Relaxed point defects in Li6ZnGeSi2Te2Se8 (C2)

Each is one defect in a periodic cell, named by the atoms that it adds and removes. Nearby atoms may have rearranged, and its site needn't be the most stable one. Unless it was free, the lattice is the bulk crystal's, which may come from another functional.

Se in place of one Li atom (Ge3Li17Se25Si6Te6Zn3, charge +2, atomic moments summing to 0.6 μB), loosely relaxed in r2SCAN+rVV10:
60
Lattice="6.4381 -8.7371 -0.0053 6.4381 8.7371 -0.0053 -0.2525 0 12.6575" pbc="T T T"
Ge 6.478 -3.153 0.067
Ge 6.478 8.529 0.054
Se 8.366 -4.381 0.564
Se 1.902 -1.456 0.577
Se 8.337 1.661 0.602
Li 3.671 0.166 1.378
Li 10.23 3.279 1.358
Li 10.068 -2.85 1.565
Te 5.782 -7.341 2.003
Te 5.838 -1.516 2.003
Te 5.912 4.261 1.989
Li 7.887 -5.634 2.625
Li 7.923 0.138 2.6
Li 7.953 6.054 2.643
Se 3.315 -4.182 3.412
Se 9.722 -1.283 3.441
Se 3.289 1.614 3.364
Si 5.114 2.749 3.935
Si 5.14 -3.027 3.981
Si 11.546 -0.117 3.977
Se 6.941 -4.32 4.503
Se 6.934 1.474 4.453
Se 6.922 7.34 4.484
Li 8.941 -2.928 5.149
Li 2.5 0.005 5.117
Li 8.936 2.88 5.07
Se 4.495 4.271 5.525
Se 4.485 -1.525 5.572
Se 10.912 1.387 5.585
Zn 6.316 -5.891 6.313
Zn 6.334 -0.09 6.273
Zn 6.298 5.758 6.269
Se 8.143 4.287 7.027
Se 8.171 -1.507 7.095
Se 1.69 1.374 7.094
Li 3.684 -2.91 7.516
Li 10.172 -0.03 7.532
Li 3.66 2.917 7.494
Se 5.714 -4.287 8.137
Se 5.672 1.495 8.097
Se 5.714 7.287 8.144
Si 7.379 2.867 8.617
Si 7.54 -3.042 8.654
Si 1.068 -0.144 8.681
Se 2.893 -1.299 9.247
Se 9.318 1.79 9.171
Se 9.334 -4.207 9.255
Li 4.786 -5.546 10.035
Li 4.668 0.255 9.969
Li 4.658 6.057 10.001
Te 6.717 -7.399 10.64
Te 6.727 -1.542 10.643
Te 6.757 4.347 10.613
Li 2.424 3.077 11.236
Li 2.51 -2.671 11.267
Se 9.27 0.434 11.458
Se 4.306 -4.254 12.027
Se 4.207 1.451 12.042
Se 10.747 -1.577 12.228
Ge 6.024 2.752 12.544

Se in place of one Li atom (Ge3Li17Se25Si6Te6Zn3, charge -2, atomic moments summing to 0.6 μB), loosely relaxed in r2SCAN+rVV10:
60
Lattice="6.4381 -8.7371 -0.0053 6.4381 8.7371 -0.0053 -0.2525 0 12.6575" pbc="T T T"
Ge 0.149 -0.165 0.081
Se 8.252 1.549 0.398
Se 8.148 -4.496 0.632
Se 2.078 -1.426 0.654
Li 3.785 0.236 1.307
Li 9.783 -2.692 1.438
Li 9.988 3.078 1.399
Te 5.826 -1.584 2.019
Te 5.702 4.398 1.987
Te 5.662 -7.298 2.174
Li 7.861 0.305 2.49
Li 7.879 5.988 2.568
Li 7.755 -5.676 2.738
Se 3.295 1.655 3.318
Se 3.259 -4.207 3.484
Se 9.595 -1.193 3.503
Si 5.087 2.846 3.922
Si 5.09 -3.023 3.995
Si 11.457 -0.044 4.052
Se 6.848 7.346 4.401
Se 6.885 1.528 4.456
Se 6.876 -4.306 4.622
Li 2.495 -0.051 4.955
Li 8.888 -2.876 5.204
Li 8.985 2.805 5.176
Se 4.465 -1.521 5.612
Se 4.455 4.312 5.574
Se 10.887 1.277 5.85
Zn 6.329 5.804 6.21
Zn 6.302 -0.009 6.338
Zn 6.287 -5.904 6.454
Se 1.809 1.378 6.899
Se 8.107 4.336 6.957
Se 8.125 -1.459 7.151
Li 3.707 -2.992 7.541
Li 3.686 2.916 7.541
Li 10.196 -0.168 7.945
Se 5.958 7.3 8.108
Se 5.694 1.532 8.186
Se 5.731 -4.303 8.307
Si 1.286 -0.076 8.609
Si 7.425 2.95 8.658
Si 7.522 -2.96 8.794
Se 9.403 1.964 8.98
Se 9.406 -4.106 9.198
Se 3.103 -1.263 9.2
Li 10.964 -2.311 9.915
Li 4.885 -5.804 10.216
Li 4.957 0.141 10.151
Te 7.094 -7.36 10.521
Se 9.988 0.024 10.637
Te 6.661 4.443 10.581
Te 7.051 -1.545 10.906
Li 2.455 -2.654 11.242
Li 2.555 3.288 11.274
Se 4.225 1.595 12.008
Se 4.091 -4.413 12.075
Se 10.981 -1.745 12.278
Ge 6.018 -3.245 12.629
Ge 6.125 2.784 12.618

Se in place of one Zn atom (Ge3Li18Se25Si6Te6Zn2, charge +1, atomic moments summing to 0.6 μB), loosely relaxed in r2SCAN+rVV10:
60
Lattice="6.4381 -8.7371 -0.0053 6.4381 8.7371 -0.0053 -0.2525 0 12.6575" pbc="T T T"
Ge 6.438 -3.108 -0.003
Ge 6.434 2.702 -0.006
Ge 6.431 8.488 0.001
Se 8.304 -4.343 0.595
Se 1.912 -1.4 0.6
Se 8.34 1.533 0.613
Li 10.068 -2.732 1.305
Li 3.585 0.331 1.312
Li 10.092 3.182 1.353
Te 5.732 -1.426 1.907
Te 5.792 -7.373 1.985
Te 5.781 4.315 1.969
Li 7.83 -5.583 2.647
Li 7.843 0.195 2.589
Li 7.88 5.958 2.556
Se 3.288 -4.164 3.406
Se 9.67 -1.327 3.368
Se 3.252 1.684 3.389
Si 11.58 -0.28 3.796
Si 5.044 -2.872 3.898
Si 5.099 2.821 3.935
Se 6.869 -4.095 4.393
Se 6.909 1.529 4.471
Se 6.918 7.23 4.461
Li 2.471 -0.047 4.969
Li 8.916 2.946 5.102
Li 8.94 -2.893 5.185
Se 10.876 1.139 5.51
Se 4.448 -1.434 5.57
Se 4.454 4.281 5.581
Se 6.358 -6.272 6.201
Zn 6.315 -0.003 6.325
Zn 6.308 5.687 6.328
Se 8.177 -1.436 7.081
Se 8.166 4.287 7.077
Se 1.762 1.12 7.168
Li 3.684 -2.886 7.473
Li 3.702 2.929 7.553
Li 10.15 -0.053 7.71
Se 5.749 -4.11 8.229
Se 5.72 1.526 8.183
Se 5.706 7.228 8.2
Si 7.571 -2.89 8.74
Si 7.525 2.823 8.719
Si 1.047 -0.284 8.87
Se 9.335 -4.165 9.237
Se 2.952 -1.339 9.306
Se 9.374 1.692 9.269
Li 4.805 -5.582 9.991
Li 4.771 0.2 10.064
Li 4.735 5.959 10.103
Te 6.827 -7.375 10.68
Te 6.875 -1.441 10.728
Te 6.841 4.321 10.683
Li 9.025 0.327 11.33
Li 2.523 3.192 11.289
Li 2.555 -2.741 11.364
Se 4.268 1.546 12.033
Se 4.328 -4.354 12.052
Se 10.696 -1.397 12.059

Se in place of one Si atom (Ge3Li18Se25Si5Te6Zn3, charge +2), loosely relaxed in r2SCAN+rVV10:
60
Lattice="6.4381 -8.7371 -0.0053 6.4381 8.7371 -0.0053 -0.2525 0 12.6575" pbc="T T T"
Ge 6.779 2.691 0.15
Se 1.893 -1.477 0.515
Se 8.203 -4.05 0.654
Se 8.737 1.634 0.696
Li 10.201 -2.691 1.309
Li 3.049 0.544 1.325
Li 3.998 -5.415 1.407
Te 5.659 -0.9 1.384
Te 5.877 -7.402 1.986
Te 5.883 4.278 2.045
Li 7.794 -5.518 2.552
Li 7.986 0.239 2.572
Li 7.918 6.108 2.609
Se 9.746 -1.322 3.312
Se 3.291 -4.158 3.48
Se 3.173 1.75 3.451
Si 11.545 -0.156 3.935
Si 5.097 2.774 3.987
Se 5.18 -2.927 4.057
Se 6.827 1.376 4.488
Se 6.906 7.302 4.503
Se 6.924 -4.446 4.629
Li 8.995 -2.955 5.02
Li 2.471 -0.027 5.087
Li 8.844 2.796 5.153
Se 10.862 1.32 5.546
Se 4.5 4.283 5.583
Se 4.35 -1.613 5.912
Zn 6.315 5.76 6.344
Zn 6.243 -6.051 6.43
Zn 6.259 -0.096 6.408
Se 8.144 -1.585 6.929
Se 1.716 1.32 7.08
Se 8.108 4.237 7.095
Li 10.107 -0.072 7.526
Li 3.677 2.866 7.492
Li 3.641 -3.16 7.778
Se 5.748 -4.407 8.188
Se 5.67 1.492 8.178
Se 5.72 7.313 8.176
Si 7.565 -3.079 8.56
Si 1.083 -0.141 8.71
Si 7.506 2.737 8.705
Se 9.378 -4.226 9.192
Se 9.34 1.597 9.246
Se 2.913 -1.292 9.27
Li 4.749 0.137 10.003
Li 4.71 6.013 10.006
Li 4.733 -5.673 10.088
Te 6.934 -1.427 10.384
Te 6.833 -7.361 10.678
Te 6.708 4.208 10.672
Li 2.419 -2.761 11.213
Li 8.617 -5.31 11.273
Li 9.017 0.256 11.325
Se 4.295 -4.197 12.006
Se 10.694 -1.441 12.005
Ge 6.151 -2.877 12.379
Se 4.789 0.998 12.402
Ge 6.162 8.445 12.614

Se in place of one Si atom (Ge3Li18Se25Si5Te6Zn3, charge +1, atomic moments summing to 0.6 μB), loosely relaxed in r2SCAN+rVV10:
60
Lattice="6.4381 -8.7371 -0.0053 6.4381 8.7371 -0.0053 -0.2525 0 12.6575" pbc="T T T"
Ge 6.722 2.633 0.141
Se 1.848 -1.416 0.526
Se 8.273 -4.112 0.567
Se 8.687 1.586 0.703
Li 3.124 0.528 1.325
Li 10.174 -2.684 1.355
Li 10.362 3.284 1.404
Te 5.597 -1.091 1.549
Te 5.865 -7.381 1.999
Te 5.886 4.278 2.008
Li 7.876 -5.573 2.464
Li 7.892 0.176 2.555
Li 7.898 6.124 2.601
Se 3.247 -4.145 3.427
Se 9.714 -1.309 3.363
Se 3.238 1.75 3.447
Si 11.522 -0.136 3.949
Se 5.2 -2.962 4.036
Si 5.142 2.808 3.982
Se 7.076 -4.565 4.529
Se 6.891 1.443 4.485
Se 6.882 7.311 4.503
Li 8.982 -2.99 5.058
Li 2.405 0.036 5.057
Li 8.913 2.858 5.137
Se 10.899 1.343 5.576
Se 4.537 4.298 5.598
Se 4.309 -1.408 5.823
Zn 6.339 -6.016 6.366
Zn 6.26 -0.054 6.374
Zn 6.356 5.752 6.369
Se 8.132 -1.567 6.954
Se 1.737 1.298 7.12
Se 8.168 4.265 7.114
Li 10.108 -0.065 7.533
Li 3.679 2.881 7.485
Li 3.685 -2.97 7.675
Se 5.728 -4.365 8.107
Se 5.694 1.534 8.17
Se 5.714 7.293 8.192
Si 7.537 -3.062 8.582
Si 1.078 -0.161 8.744
Si 7.526 2.769 8.718
Se 9.351 -4.223 9.19
Se 9.335 1.592 9.264
Se 2.882 -1.313 9.363
Li 4.723 -5.632 9.996
Li 4.726 0.178 9.993
Li 4.706 5.988 10.034
Te 6.86 -1.472 10.449
Te 6.776 -7.358 10.662
Te 6.732 4.203 10.71
Li 2.428 -2.789 11.303
Li 8.957 0.232 11.327
Li 2.293 3.28 11.259
Se 4.307 -4.284 12.001
Se 10.66 -1.451 12.027
Se 4.745 1.035 12.372
Ge 6.141 -2.948 12.462
Ge 6.104 8.483 12.621

Te in place of one Li atom (Ge3Li17Se24Si6Te7Zn3, charge +1), loosely relaxed in r2SCAN+rVV10:
60
Lattice="6.4381 -8.7371 -0.0053 6.4381 8.7371 -0.0053 -0.2525 0 12.6575" pbc="T T T"
Ge 0.166 -0.227 0.062
Se 8.274 -4.412 0.55
Se 2.022 -1.467 0.613
Se 8.303 1.746 0.811
Li 9.956 -2.794 1.426
Li 3.73 0.208 1.375
Li 10.238 3.24 1.468
Te 5.843 -7.361 1.995
Te 5.817 -1.556 1.971
Te 5.776 4.328 1.978
Li 7.894 -5.624 2.635
Li 7.909 5.992 2.616
Li 7.853 0.102 2.651
Se 9.716 -1.304 3.391
Se 3.28 1.613 3.374
Se 3.287 -4.177 3.47
Si 11.545 -0.135 3.925
Si 5.083 2.786 3.947
Si 5.123 -3.013 3.975
Se 6.914 -4.324 4.501
Se 6.905 1.513 4.475
Se 6.903 7.314 4.462
Li 8.898 -2.91 5.139
Li 2.495 -0.032 5.096
Li 8.928 2.881 5.122
Se 10.912 1.353 5.539
Se 4.489 -1.519 5.584
Se 4.428 4.271 5.56
Zn 6.298 -5.912 6.312
Zn 6.318 -0.061 6.311
Zn 6.211 5.803 6.27
Se 8.058 4.368 6.986
Se 8.126 -1.527 7.103
Se 1.693 1.348 7.057
Li 3.687 -2.959 7.499
Li 10.121 -0.055 7.481
Li 3.666 2.868 7.527
Se 5.691 -4.357 8.134
Se 5.712 1.497 8.162
Se 5.681 7.328 8.161
Si 7.433 2.896 8.595
Si 7.47 -3.052 8.693
Si 1.084 -0.15 8.669
Se 9.459 1.934 8.93
Se 9.306 -4.222 9.217
Se 2.9 -1.32 9.211
Li 4.738 0.134 10.016
Li 4.659 6.004 9.981
Li 4.849 -5.573 10.112
Te 6.798 4.337 10.632
Te 6.853 -7.397 10.655
Te 6.738 -1.621 10.654
Li 2.553 -2.682 11.256
Li 2.499 3.137 11.252
Te 9.474 0.699 11.467
Se 4.237 1.47 12.022
Se 4.199 -4.352 12.096
Se 10.852 -1.532 12.176
Ge 6.128 -3.191 12.626
Ge 6.049 2.758 12.595

Te in place of one Li atom (Ge3Li17Se24Si6Te7Zn3, charge +3), loosely relaxed in r2SCAN+rVV10:
60
Lattice="6.4381 -8.7371 -0.0053 6.4381 8.7371 -0.0053 -0.2525 0 12.6575" pbc="T T T"
Ge 6.509 -3.179 -0.005
Ge 6.646 8.398 0.087
Se 8.34 -4.462 0.553
Se 2.052 -1.559 0.623
Se 8.189 1.552 0.592
Li 9.961 -2.743 1.374
Li 3.698 0.226 1.391
Li 9.935 3.338 1.537
Te 5.821 -7.429 1.991
Te 5.778 -1.589 1.952
Te 5.77 4.328 1.962
Li 7.891 -5.611 2.636
Li 7.87 0.047 2.646
Li 7.89 5.966 2.658
Se 9.72 -1.356 3.414
Se 3.252 1.618 3.389
Se 3.255 -4.155 3.597
Si 5.07 2.777 3.934
Si 5.132 -3.011 4.007
Si 11.514 -0.189 4.004
Se 6.909 1.514 4.404
Se 6.935 -4.313 4.48
Se 6.937 7.329 4.476
Li 2.507 -0.005 5.133
Li 8.914 2.803 5.135
Li 8.936 -2.94 5.2
Se 4.534 -1.454 5.559
Se 10.921 1.358 5.573
Se 4.504 4.259 5.57
Zn 6.325 -5.89 6.278
Zn 6.391 -0.036 6.269
Zn 6.337 5.713 6.262
Se 8.21 -1.443 7.106
Se 1.694 1.383 7.093
Se 8.191 4.228 7.097
Li 3.685 -2.838 7.477
Li 3.717 2.841 7.503
Li 10.239 -0.05 7.561
Se 5.735 -4.203 8.022
Se 5.77 7.261 8.134
Se 5.739 1.462 8.182
Si 1.108 -0.163 8.642
Si 7.544 -2.981 8.667
Si 7.364 2.897 8.726
Se 9.336 -4.221 9.144
Se 2.931 -1.267 9.272
Se 9.401 1.825 9.267
Li 4.848 -5.284 9.922
Li 4.55 6.115 9.929
Li 4.848 0.099 10.061
Te 6.691 4.416 10.649
Te 6.821 -7.419 10.699
Te 6.952 -1.54 10.723
Li 2.499 -2.737 11.206
Li 2.524 3.201 11.188
Te 10.121 1.342 11.796
Se 4.172 1.453 12
Se 4.23 -4.364 12.11
Se 10.714 -1.344 12.074
Ge 5.941 2.803 12.546

Te in place of one Li atom (Ge3Li17Se24Si6Te7Zn3, charge -1), loosely relaxed in r2SCAN+rVV10:
60
Lattice="6.4381 -8.7371 -0.0053 6.4381 8.7371 -0.0053 -0.2525 0 12.6575" pbc="T T T"
Ge 6.31 2.908 0.101
Se 8.295 -4.353 0.636
Se 2.01 -1.458 0.617
Se 8.179 1.747 1.011
Li 10.213 3.162 1.296
Li 9.97 -2.651 1.366
Li 3.664 0.275 1.397
Te 5.805 -7.398 1.896
Te 5.767 -1.523 1.995
Te 5.605 4.41 2.164
Li 7.832 -5.677 2.625
Li 7.852 5.94 2.587
Li 7.762 0.083 2.735
Se 3.31 -4.231 3.328
Se 9.687 -1.266 3.415
Se 3.221 1.616 3.472
Si 5.095 -3.044 3.937
Si 11.544 -0.096 3.867
Si 5.019 2.819 4.044
Se 6.886 7.34 4.43
Se 6.88 -4.354 4.501
Se 6.827 1.499 4.531
Li 8.939 2.835 4.983
Li 8.892 -2.956 5.095
Li 2.485 -0.071 5.142
Se 10.936 1.342 5.532
Se 4.455 -1.601 5.6
Se 4.373 4.268 5.71
Zn 6.205 5.829 6.241
Zn 6.279 -0.111 6.336
Zn 6.292 -5.893 6.37
Se 8.092 4.412 6.748
Se 8.119 -1.596 7.067
Se 1.706 1.352 7.074
Li 10.171 -0.218 7.411
Li 3.672 -3.007 7.563
Li 3.685 2.817 7.644
Se 5.778 1.495 8.135
Se 5.722 -4.361 8.237
Se 5.773 7.292 8.191
Si 7.556 2.92 8.397
Se 9.534 1.869 8.581
Si 1.141 -0.134 8.718
Si 7.526 -3.051 8.753
Se 3.012 -1.251 9.241
Se 9.35 -4.238 9.288
Li 4.855 5.866 10.023
Li 4.752 -5.757 10.117
Li 4.923 0.205 10.128
Te 6.979 4.195 10.534
Te 6.849 -7.423 10.689
Te 7.008 -1.523 10.729
Li 2.543 -2.698 11.252
Te 8.983 1.392 11.256
Li 2.495 3.133 11.351
Se 4.299 -4.323 12.017
Se 10.866 -1.675 12.087
Se 4.274 1.539 12.108
Ge 6.178 -3.123 12.624
Ge 6.234 8.349 12.644

Te in place of one Li atom (Ge3Li17Se24Si6Te7Zn3, charge -3), relaxed in r2SCAN+rVV10:
60
Lattice="6.4381 -8.7371 -0.0053 6.4381 8.7371 -0.0053 -0.2525 0 12.6575" pbc="T T T"
Ge 6.522 8.446 0.035
Ge 6.54 -3.018 0.188
Se 1.98 -1.506 0.613
Se 8.452 -4.251 0.702
Li 10.1 3.092 1.306
Te 8.482 0.938 1.441
Li 10.301 -2.7 1.513
Li 3.75 0.176 1.569
Te 5.961 -7.387 2.039
Te 6.063 -1.4 2.249
Te 5.778 4.155 2.369
Li 7.803 5.935 2.613
Li 7.938 -5.591 2.68
Se 3.308 -4.181 3.299
Se 9.792 -1.297 3.549
Se 3.174 1.619 3.607
Si 5.095 -3.034 3.964
Si 11.638 -0.169 3.999
Si 5.041 2.708 4.244
Li 8.866 2.472 4.426
Se 7.025 7.308 4.548
Se 6.898 -4.344 4.566
Se 6.692 1.19 4.578
Li 8.985 -3.009 5.19
Li 2.552 -0.056 5.288
Se 10.953 1.415 5.518
Se 4.409 -1.717 5.731
Se 4.444 4.215 5.918
Zn 6.433 5.624 6.307
Zn 6.292 -5.855 6.396
Zn 6.206 -0.202 6.485
Se 8.289 3.991 6.546
Se 8.128 -1.629 7.166
Se 1.727 1.46 7.151
Li 10.13 -0.031 7.404
Li 3.508 -3.123 7.616
Li 3.755 2.85 7.873
Se 5.761 7.399 8.025
Se 5.706 -4.328 8.291
Se 5.82 1.436 8.271
Si 7.674 2.81 8.439
Si 1.093 -0.078 8.718
Si 7.512 -3.03 8.864
Se 9.454 1.593 9.125
Se 2.984 -1.175 9.206
Se 9.3 -4.205 9.501
Te 7.062 4.616 9.96
Li 4.791 6.057 9.955
Li 4.664 -5.606 10.149
Li 4.78 0.282 10.213
Te 6.755 -7.357 10.689
Te 6.88 -1.425 10.79
Li 2.603 -2.694 11.244
Li 8.999 0.419 11.475
Li 2.414 3.003 11.476
Se 10.814 -1.463 12.068
Se 4.407 -4.232 12.173
Se 4.14 1.412 12.219
Se 7.766 2.701 12.271
Ge 5.385 3.503 12.333

Te in place of one Li atom (Ge3Li17Se24Si6Te7Zn3, charge +2, atomic moments summing to 0.6 μB), loosely relaxed in r2SCAN+rVV10:
60
Lattice="6.4381 -8.7371 -0.0053 6.4381 8.7371 -0.0053 -0.2525 0 12.6575" pbc="T T T"
Ge 6.487 -3.143 0.065
Ge 6.584 8.47 0.101
Se 8.366 -4.385 0.568
Se 2.047 -1.434 0.638
Se 8.269 1.707 0.67
Li 3.758 0.233 1.4
Li 10.213 3.275 1.372
Li 10.034 -2.843 1.596
Te 5.794 -7.36 1.987
Te 5.861 -1.515 2.013
Te 5.877 4.295 2.01
Li 7.884 -5.635 2.629
Li 7.913 0.16 2.637
Li 7.969 6.034 2.652
Se 3.34 -4.182 3.431
Se 3.295 1.633 3.385
Se 9.719 -1.257 3.455
Si 5.158 -3.015 3.989
Si 11.556 -0.102 3.972
Si 5.114 2.775 3.961
Se 6.964 -4.302 4.507
Se 6.938 1.508 4.477
Se 6.93 7.355 4.475
Li 2.51 0.011 5.125
Li 8.948 2.902 5.093
Li 8.941 -2.897 5.169
Se 4.482 4.294 5.547
Se 4.495 -1.514 5.578
Se 10.942 1.418 5.568
Zn 6.348 -5.871 6.319
Zn 6.327 -0.063 6.285
Zn 6.274 5.802 6.265
Se 8.123 4.349 7.008
Se 8.171 -1.473 7.106
Se 1.707 1.379 7.109
Li 3.698 -2.897 7.525
Li 10.181 -0.011 7.478
Li 3.675 2.923 7.515
Se 5.739 -4.265 8.139
Se 5.695 1.516 8.128
Se 5.703 7.319 8.147
Si 7.397 2.911 8.599
Si 7.551 -3.004 8.675
Si 1.079 -0.141 8.687
Se 9.389 1.88 9.047
Se 9.342 -4.189 9.256
Se 2.898 -1.295 9.263
Li 4.84 -5.505 10.043
Li 4.706 0.228 9.993
Li 4.701 6.033 9.994
Te 6.802 4.366 10.617
Te 6.731 -7.434 10.672
Te 6.783 -1.515 10.679
Li 2.403 3.106 11.223
Li 2.55 -2.664 11.297
Te 9.415 0.48 11.444
Se 4.318 -4.266 12.048
Se 4.189 1.49 12.023
Se 10.905 -1.699 12.279
Ge 5.989 2.801 12.547

Te in place of one Li atom (Ge3Li17Se24Si6Te7Zn3, charge -2, atomic moments summing to 0.6 μB), loosely relaxed in r2SCAN+rVV10:
60
Lattice="6.4381 -8.7371 -0.0053 6.4381 8.7371 -0.0053 -0.2525 0 12.6575" pbc="T T T"
Ge 6.571 8.44 0.049
Ge 6.505 -3.013 0.158
Se 2.069 -1.452 0.6
Se 8.424 -4.237 0.666
Li 10.258 3.04 1.41
Li 10.177 -2.631 1.524
Li 3.805 0.25 1.523
Te 8.669 0.805 1.51
Te 6.035 -7.402 2.048
Te 6.026 -1.429 2.224
Te 5.708 4.257 2.316
Li 7.835 5.954 2.56
Li 7.971 -5.546 2.672
Se 3.289 -4.184 3.322
Se 9.791 -1.27 3.599
Se 3.183 1.629 3.57
Si 5.081 -3.033 3.968
Si 11.66 -0.138 4.015
Si 5.038 2.727 4.198
Se 6.733 1.264 4.531
Se 7.008 7.279 4.527
Se 6.893 -4.337 4.551
Li 8.904 2.558 4.591
Li 8.955 -3.011 5.21
Li 2.525 -0.051 5.245
Se 10.987 1.435 5.549
Se 4.413 -1.666 5.695
Se 4.445 4.226 5.869
Zn 6.402 5.648 6.306
Zn 6.34 -5.849 6.401
Zn 6.236 -0.178 6.408
Se 8.239 4.056 6.717
Se 8.13 -1.599 7.15
Se 1.76 1.437 7.155
Li 10.106 0.021 7.424
Li 3.574 -3.079 7.578
Li 3.747 2.878 7.847
Se 5.744 7.415 7.996
Se 5.765 1.404 8.217
Se 5.699 -4.325 8.275
Si 7.581 2.777 8.52
Si 1.086 -0.095 8.713
Si 7.48 -3.001 8.835
Se 9.406 1.625 9.178
Se 2.901 -1.287 9.255
Se 9.278 -4.164 9.46
Li 4.643 6.219 9.848
Li 4.716 0.22 10.142
Te 6.739 4.533 10.081
Li 4.685 -5.599 10.154
Te 6.749 -7.384 10.687
Te 6.836 -1.421 10.769
Li 2.451 -2.816 11.264
Li 2.368 3.069 11.417
Li 9.067 0.244 11.464
Se 10.911 -1.566 12.103
Se 4.155 1.508 12.116
Se 4.373 -4.244 12.19
Se 7.96 2.526 12.363
Ge 5.687 3.299 12.409

Te in place of one Zn atom (Ge3Li18Se24Si6Te7Zn2, charge +1, atomic moments summing to 0.6 μB), loosely relaxed in r2SCAN+rVV10:
60
Lattice="6.4381 -8.7371 -0.0053 6.4381 8.7371 -0.0053 -0.2525 0 12.6575" pbc="T T T"
Ge 6.441 -3.099 -0.001
Ge 6.436 2.67 -0.003
Ge 6.433 8.469 -0.005
Se 8.28 -4.36 0.612
Se 1.901 -1.414 0.634
Se 8.355 1.533 0.633
Li 10.1 -2.793 1.2
Li 3.545 0.352 1.292
Li 10.1 3.195 1.357
Te 5.707 -1.392 1.882
Te 5.752 -7.408 1.96
Te 5.762 4.291 1.961
Li 7.776 -5.618 2.646
Li 7.873 0.154 2.598
Li 7.805 5.978 2.581
Se 9.659 -1.465 3.252
Se 3.238 -4.122 3.379
Se 3.207 1.67 3.392
Si 11.497 -0.323 3.76
Si 4.965 -2.805 3.865
Si 5.06 2.803 3.93
Se 6.803 -4.048 4.353
Se 6.872 1.511 4.446
Se 6.874 7.255 4.475
Li 2.414 -0.007 5.042
Li 8.873 2.929 5.039
Li 8.948 -2.906 5.16
Se 10.743 1.136 5.365
Se 4.422 -1.414 5.587
Se 4.446 4.257 5.594
Zn 6.314 0.01 6.324
Zn 6.311 5.68 6.324
Te 6.31 -6.006 6.365
Se 8.206 -1.417 7.058
Se 8.176 4.258 7.052
Se 1.886 1.133 7.285
Li 3.662 -2.895 7.48
Li 10.211 -0.003 7.599
Li 3.758 2.929 7.607
Se 5.755 1.509 8.203
Se 5.748 7.256 8.178
Se 5.805 -4.024 8.309
Si 7.565 2.805 8.717
Si 7.659 -2.798 8.783
Si 1.123 -0.324 8.894
Se 9.376 -4.127 9.266
Se 9.42 1.675 9.251
Se 2.967 -1.46 9.396
Li 4.846 -5.613 10.006
Li 4.754 0.156 10.052
Li 4.812 5.972 10.067
Te 6.871 -7.404 10.69
Te 6.861 4.29 10.688
Te 6.918 -1.391 10.77
Li 9.073 0.361 11.348
Li 2.52 3.202 11.298
Li 2.53 -2.8 11.446
Se 4.35 -4.366 12.047
Se 10.711 -1.407 12.006
Se 4.264 1.538 12.012

Te in place of one Si atom (Ge3Li18Se24Si5Te7Zn3, charge +2), relaxed in r2SCAN+rVV10:
60
Lattice="6.4381 -8.7371 -0.0053 6.4381 8.7371 -0.0053 -0.2525 0 12.6575" pbc="T T T"
Ge 6.483 2.682 0.052
Se 8.448 -4.325 0.472
Se 1.992 -1.414 0.503
Se 8.31 1.357 0.583
Li 10.113 3.027 1.21
Li 10.223 -2.723 1.311
Li 3.641 0.256 1.39
Te 5.939 -1.432 1.781
Te 5.832 -7.373 1.909
Te 5.906 4.242 2.09
Li 7.955 -5.761 2.359
Li 7.861 6.134 2.546
Li 7.966 0.267 2.764
Se 3.139 -4.264 3.271
Se 9.754 -1.322 3.318
Se 3.228 1.594 3.463
Si 11.543 -0.12 3.878
Te 5.118 -2.93 4
Si 5.063 2.752 4.013
Se 7.066 -4.518 4.352
Se 6.912 7.349 4.468
Se 6.722 1.322 4.649
Li 8.953 -2.91 5.062
Li 8.76 2.817 5.129
Li 2.416 0.015 5.205
Se 10.844 1.381 5.47
Se 4.459 4.294 5.584
Zn 6.208 -5.904 6.221
Zn 6.282 5.793 6.278
Se 3.979 -1.311 6.716
Zn 6.094 0.031 6.685
Se 7.974 -1.515 6.95
Se 1.642 1.513 6.984
Se 8.076 4.293 7.073
Li 10.013 -0.017 7.439
Li 3.669 2.929 7.52
Li 3.622 -3.4 8.014
Se 5.686 7.377 8.109
Se 5.803 -4.439 8.154
Se 5.656 1.669 8.396
Si 0.961 0.037 8.535
Si 7.53 -3.02 8.61
Si 7.533 2.866 8.78
Se 3.018 -1.026 8.937
Se 9.418 -4.078 9.126
Se 9.361 1.654 9.204
Li 4.853 -5.758 10.038
Li 4.829 6.029 10.02
Li 4.83 0.27 10.217
Te 6.975 -7.365 10.641
Te 6.85 -1.51 10.568
Te 6.901 4.365 10.755
Li 2.65 3.238 11.143
Li 9.018 0.225 11.235
Li 2.641 -2.731 11.276
Se 4.363 -4.349 11.989
Se 10.764 -1.422 12.006
Se 4.259 1.595 12.15
Ge 6.294 -3.177 12.51
Ge 6.232 8.476 12.597
